Relaxed crystal structures

NbFeOsAl (F-43m), relaxed in r2SCAN:
{"group": "F-43m", "cell": {"a": 6.063}, "sites": [["Al", "4a", 0, 0, 0], ["Nb", "4b", 0.5, 0.5, 0.5], ["Fe", "4c", 0.25, 0.25, 0.25], ["Os", "4d", 0.75, 0.75, 0.75]]}

NbFeOsAl (F-43m), relaxed in r2SCANh:
{"group": "F-43m", "cell": {"a": 6.051}, "sites": [["Al", "4a", 0, 0, 0], ["Nb", "4b", 0.5, 0.5, 0.5], ["Fe", "4c", 0.25, 0.25, 0.25], ["Os", "4d", 0.75, 0.75, 0.75]]}

TaFeRuAl (P4/nmm), relaxed in r2SCAN:
{"group": "P4/nmm", "origin": 2, "cell": {"a": 4.255, "c": 6.011}, "sites": [["Fe", "2a", 0.75, 0.25, 0], ["Ru", "2b", 0.75, 0.25, 0.5], ["Al", "2c", 0.25, 0.25, 0.2444], ["Ta", "2c", 0.25, 0.25, 0.7618]]}

Ta5Fe5Ru5Ga3Al2 (P4/nmm), relaxed in r2SCAN:
{"group": "P4/nmm", "origin": 2, "cell": {"a": 4.308, "c": 30.011}, "sites": [["Ru", "2a", 0.75, 0.25, 0], ["Ru", "4f", 0.75, 0.25, 0.1029], ["Ru", "4f", 0.75, 0.25, 0.2059], ["Fe", "4f", 0.75, 0.25, 0.3062], ["Fe", "4f", 0.75, 0.25, 0.4028], ["Fe", "2b", 0.75, 0.25, 0.5], ["Al", "2c", 0.25, 0.25, 0.0516], ["Ta", "2c", 0.25, 0.25, 0.1549], ["Ga", "2c", 0.25, 0.25, 0.2581], ["Ta", "2c", 0.25, 0.25, 0.3539], ["Ga", "2c", 0.25, 0.25, 0.4514], ["Ta", "2c", 0.25, 0.25, 0.5487], ["Ga", "2c", 0.25, 0.25, 0.6457], ["Ta", "2c", 0.25, 0.25, 0.7416], ["Al", "2c", 0.25, 0.25, 0.8455], ["Ta", "2c", 0.25, 0.25, 0.9484]]}

NbFeRuAl (F-43m), relaxed in r2SCAN:
{"group": "F-43m", "cell": {"a": 6.032}, "sites": [["Al", "4a", 0, 0, 0], ["Nb", "4b", 0.5, 0.5, 0.5], ["Fe", "4c", 0.25, 0.25, 0.25], ["Ru", "4d", 0.75, 0.75, 0.75]]}

TaNb3Fe4Ru4Al4 (P-43m), relaxed in r2SCAN:
{"group": "P-43m", "cell": {"a": 6.03}, "sites": [["Ta", "1a", 0, 0, 0], ["Nb", "3c", 0, 0.5, 0.5], ["Al", "1b", 0.5, 0.5, 0.5], ["Al", "3d", 0.5, 0, 0], ["Fe", "4e", 0.2498, 0.2498, 0.2498], ["Ru", "4e", 0.7502, 0.7502, 0.7502]]}
